Relaxed structures: ScNiGa4

In ScNiGa4, one Ga atom in 16 (2-fold site) was replaced by Cd, In or Pb. All runs used one cell of 24 atoms, in which the atoms and the lattice relaxed.

ScNiGa4 (P21/m), relaxed in r2SCAN:
{"group": "P2_1/m", "cell": {"a": 3.957, "b": 6.535, "c": 7.575, "beta": 105.0}, "sites": [["Ga", "2a", 0, 0, 0], ["Ga", "2e", 0.4355, 0.25, 0.8692], ["Ga", "4f", 0.1836, 0.549, 0.3658], ["Ni", "2e", 0.2749, 0.25, 0.5503], ["Sc", "2e", 0.3748, 0.75, 0.7521]]}

ScNiGa4 (P21/m), relaxed in PBEsol:
{"group": "P2_1/m", "cell": {"a": 3.943, "b": 6.484, "c": 7.558, "beta": 104.98}, "sites": [["Ga", "2a", 0, 0, 0], ["Ga", "2e", 0.4362, 0.25, 0.8708], ["Ga", "4f", 0.1832, 0.548, 0.365], ["Ni", "2e", 0.2756, 0.25, 0.5517], ["Sc", "2e", 0.3745, 0.75, 0.7515]]}

ScNiGa4 (P21/m), relaxed in HSE06:
{"group": "P2_1/m", "cell": {"a": 3.964, "b": 6.565, "c": 7.594, "beta": 105.0}, "sites": [["Ga", "2a", 0, 0, 0], ["Ga", "2e", 0.4346, 0.25, 0.8675], ["Ga", "4f", 0.1837, 0.5493, 0.3662], ["Ni", "2e", 0.2743, 0.25, 0.5488], ["Sc", "2e", 0.3753, 0.75, 0.7528]]}

Cd substituting for Ga (2-fold site) in ScNiGa4 (P21/m), 1 in 16, relaxed in r2SCAN:
24
Lattice="3.9845 -0.0046 6.5087 -3.9845 0.0046 6.5087 2.0008 -7.3976 0" pbc="T T T"
Ga -0.014 -2.733 2.942
Ga -0.05 -0.014 3.225
Ga 2.011 -4.701 3.575
Cd 4.005 -6.476 4.882
Ga 0.001 -6.419 4.882
Ni 0.001 -4.093 4.882
Ni 3.993 -3.95 4.882
Sc 1.999 -1.964 4.882
Sc -1.989 -1.811 4.882
Ga -2.003 -4.659 6.198
Ga 2.011 -4.701 6.188
Ga -0.05 -0.014 6.538
Ga -1.934 -7.382 6.569
Ga -0.014 -2.733 6.821
Ga 4.007 -2.69 6.852
Sc 0.005 -5.557 8.122
Sc 3.989 -5.561 8.149
Ni 1.995 -3.312 8.11
Ga 1.991 -0.978 8.083
Ni -1.989 -3.308 8.162
Ga -1.993 -0.973 8.189
Ga 0.022 -2.686 9.42
Ga 2.05 -7.386 9.702
Ga 1.982 -4.664 10.074

Cd substituting for Ga (2-fold site) in ScNiGa4 (P21/m), 1 in 16, relaxed in PBEsol:
24
Lattice="3.9709 -0.0047 6.4554 -3.9709 0.0047 6.4554 1.9943 -7.3776 0" pbc="T T T"
Ga -0.012 -2.715 2.926
Ga -0.049 -0.014 3.206
Ga 2.005 -4.694 3.539
Cd 3.989 -6.467 4.842
Ga 0.002 -6.413 4.842
Ni 0.002 -4.092 4.842
Ni 3.979 -3.954 4.842
Sc 1.993 -1.957 4.842
Sc -1.982 -1.814 4.842
Ga 2.005 -4.694 6.144
Ga -1.997 -4.655 6.152
Ga -1.928 -7.362 6.502
Ga -0.049 -0.014 6.478
Ga -0.012 -2.715 6.757
Ga 3.992 -2.674 6.79
Ni 1.989 -3.295 8.046
Ga 1.985 -0.964 8.016
Sc 0.004 -5.541 8.054
Sc 3.975 -5.546 8.085
Ni -1.982 -3.29 8.093
Ga -1.986 -0.959 8.122
Ga 0.022 -2.67 9.348
Ga 2.043 -7.367 9.636
Ga 1.974 -4.66 9.986

Cd substituting for Ga (2-fold site) in ScNiGa4 (P21/m), 1 in 16, relaxed in HSE06:
24
Lattice="3.9904 -0.0052 6.5439 -3.9904 0.0052 6.5439 2.005 -7.416 0" pbc="T T T"
Ga -0.012 -2.742 2.955
Ga -0.049 -0.013 3.245
Ga 2.013 -4.709 3.596
Cd 4.011 -6.476 4.908
Ga 0.002 -6.419 4.908
Ni 0.002 -4.088 4.908
Ni 4.001 -3.947 4.908
Sc 2.004 -1.963 4.908
Sc -1.991 -1.813 4.908
Ga -2.003 -4.67 6.23
Ga 2.013 -4.709 6.22
Ga -1.939 -7.401 6.6
Ga -0.049 -0.013 6.571
Ga -0.012 -2.742 6.861
Ga 4.012 -2.704 6.891
Ga 1.994 -0.994 8.132
Sc 0.006 -5.574 8.17
Sc 3.996 -5.579 8.19
Ni -1.992 -3.328 8.205
Ni 1.998 -3.333 8.155
Ga -1.996 -0.989 8.228
Ga 0.021 -2.699 9.469
Ga 2.052 -7.406 9.759
Ga 1.987 -4.675 10.13

In substituting for Ga (2-fold site) in ScNiGa4 (P21/m), 1 in 16, relaxed in r2SCAN:
24
Lattice="3.9797 -0.0026 6.5778 -3.9797 0.0026 6.5778 1.9947 -7.3712 0" pbc="T T T"
Ga -0.016 -2.712 2.965
Ga -0.089 -0.012 3.226
Ga 1.982 -4.676 3.61
In 3.996 -6.462 4.933
Ga -0.001 -6.399 4.933
Ni -0.002 -4.058 4.933
Ni 3.984 -3.967 4.933
Sc 1.994 -1.956 4.933
Sc -1.987 -1.809 4.933
Ga 1.982 -4.676 6.257
Ga -1.981 -4.637 6.265
Ga -0.089 -0.012 6.641
Ga -1.897 -7.364 6.661
Ga -0.016 -2.712 6.901
Ga 4.004 -2.687 6.919
Ga 1.987 -0.973 8.138
Sc 0.002 -5.531 8.231
Sc 3.982 -5.534 8.214
Ni -1.986 -3.306 8.248
Ni 1.994 -3.309 8.197
Ga -1.992 -0.97 8.307
Ga 0.025 -2.684 9.526
Ga 2.083 -7.366 9.784
Ga 1.999 -4.64 10.179

In substituting for Ga (2-fold site) in ScNiGa4 (P21/m), 1 in 16, relaxed in PBEsol:
24
Lattice="3.9655 -0.0029 6.528 -3.9655 0.0029 6.528 1.9882 -7.3531 0" pbc="T T T"
Ga -0.016 -2.696 2.949
Ga -0.096 -0.012 3.209
Ga 1.976 -4.671 3.577
In 3.982 -6.459 4.896
Ga -0.001 -6.391 4.896
Ni -0.001 -4.055 4.896
Ni 3.969 -3.972 4.896
Sc 1.988 -1.956 4.896
Sc -1.981 -1.811 4.896
Ga 1.976 -4.671 6.215
Ga -1.975 -4.632 6.223
Ga -1.882 -7.345 6.602
Ga -0.096 -0.012 6.583
Ga -0.016 -2.696 6.843
Ga 3.991 -2.674 6.861
Ni 1.987 -3.292 8.134
Ga 1.981 -0.958 8.062
Sc 0.002 -5.514 8.167
Sc 3.968 -5.517 8.153
Ni -1.979 -3.289 8.185
Ga -1.985 -0.955 8.258
Ga 0.026 -2.672 9.459
Ga 2.084 -7.348 9.718
Ga 1.991 -4.635 10.097

In substituting for Ga (2-fold site) in ScNiGa4 (P21/m), 1 in 16, relaxed in HSE06:
24
Lattice="3.9869 -0.0015 6.607 -3.9869 0.0015 6.607 1.9963 -7.3885 0" pbc="T T T"
Ga -0.016 -2.719 2.976
Ga -0.085 -0.012 3.248
Ga 1.983 -4.682 3.628
In 4 -6.46 4.955
Ga -0.003 -6.4 4.955
Ni -0.002 -4.054 4.955
Ni 3.99 -3.966 4.955
Sc 1.996 -1.946 4.955
Sc -1.992 -1.81 4.955
Ga 1.983 -4.682 6.283
Ga -1.984 -4.649 6.29
Ga -1.905 -7.383 6.681
Ga -0.085 -0.012 6.663
Ga -0.016 -2.719 6.935
Ga 4.009 -2.697 6.95
Sc 3.988 -5.553 8.25
Ni 1.995 -3.329 8.235
Ga 1.991 -0.987 8.178
Sc 0.001 -5.552 8.268
Ni -1.991 -3.327 8.282
Ga -1.995 -0.986 8.339
Ga 0.022 -2.696 9.567
Ga 2.082 -7.385 9.836
Ga 2.003 -4.651 10.227

Pb substituting for Ga (2-fold site) in ScNiGa4 (P21/m), 1 in 16, relaxed in r2SCAN:
24
Lattice="4.0149 0.003 6.609 -4.0149 -0.003 6.609 2.0019 -7.367 0" pbc="T T T"
Ga -0.036 -2.699 2.972
Ga -0.184 -0.001 3.166
Ga 1.964 -4.677 3.621
Pb 4.036 -6.545 4.957
Ga -0.025 -6.399 4.957
Ni -0.007 -4.053 4.957
Ni 4.01 -4.019 4.957
Sc 2 -2.026 4.957
Sc -2.012 -1.806 4.957
Ga 1.964 -4.677 6.292
Ga -1.978 -4.609 6.302
Ga -0.184 -0.001 6.747
Ga -1.823 -7.356 6.785
Ga -0.036 -2.699 6.942
Ga 4.048 -2.691 6.942
Ga 2.011 -0.961 8.06
Sc 4.01 -5.492 8.233
Ni 2.006 -3.289 8.219
Sc -0.005 -5.495 8.29
Ni -2.009 -3.292 8.304
Ga -2.004 -0.964 8.462
Ga 0.033 -2.694 9.58
Ga 2.191 -7.353 9.737
Ga 2.037 -4.606 10.22

Pb substituting for Ga (2-fold site) in ScNiGa4 (P21/m), 1 in 16, relaxed in PBEsol:
24
Lattice="4.0003 0.004 6.5566 -4.0003 -0.004 6.5566 1.9928 -7.3493 0" pbc="T T T"
Ga -0.039 -2.685 2.952
Ga -0.197 -0.004 3.158
Ga 1.959 -4.673 3.588
Pb 4.022 -6.542 4.917
Ga -0.029 -6.387 4.917
Ni -0.008 -4.047 4.917
Ni 3.994 -4.021 4.917
Sc 1.991 -2.029 4.917
Sc -2.006 -1.809 4.917
Ga 1.959 -4.673 6.247
Ga -1.974 -4.607 6.258
Ga -1.804 -7.34 6.723
Ga -0.197 -0.004 6.677
Ga -0.039 -2.685 6.883
Ga 4.034 -2.676 6.881
Ga 2.004 -0.945 7.973
Sc -0.005 -5.479 8.223
Sc 3.995 -5.475 8.168
Ni -2.003 -3.275 8.24
Ni 1.997 -3.271 8.152
Ga -1.997 -0.949 8.418
Ga 0.034 -2.68 9.511
Ga 2.196 -7.336 9.669
Ga 2.026 -4.603 10.133

Pb substituting for Ga (2-fold site) in ScNiGa4 (P21/m), 1 in 16, relaxed in HSE06:
24
Lattice="4.0241 0.004 6.6258 -4.0241 -0.004 6.6258 2.0046 -7.3875 0" pbc="T T T"
Ga -0.034 -2.708 2.977
Ga -0.176 -0.003 3.19
Ga 1.969 -4.681 3.632
Pb 4.041 -6.539 4.969
Ga -0.024 -6.402 4.969
Ni -0.006 -4.053 4.969
Ni 4.018 -4.02 4.969
Sc 2.003 -2.003 4.969
Sc -2.018 -1.807 4.969
Ga 1.969 -4.681 6.306
Ga -1.982 -4.625 6.314
Ga -0.176 -0.003 6.749
Ga -1.838 -7.382 6.786
Ga -0.034 -2.708 6.961
Ga 4.053 -2.703 6.962
Ga 2.015 -0.978 8.095
Ni 2.009 -3.31 8.245
Sc -0.005 -5.524 8.306
Sc 4.019 -5.52 8.259
Ni -2.015 -3.314 8.319
Ga -2.009 -0.982 8.469
Ga 0.029 -2.707 9.603
Ga 2.186 -7.378 9.778
Ga 2.042 -4.621 10.25
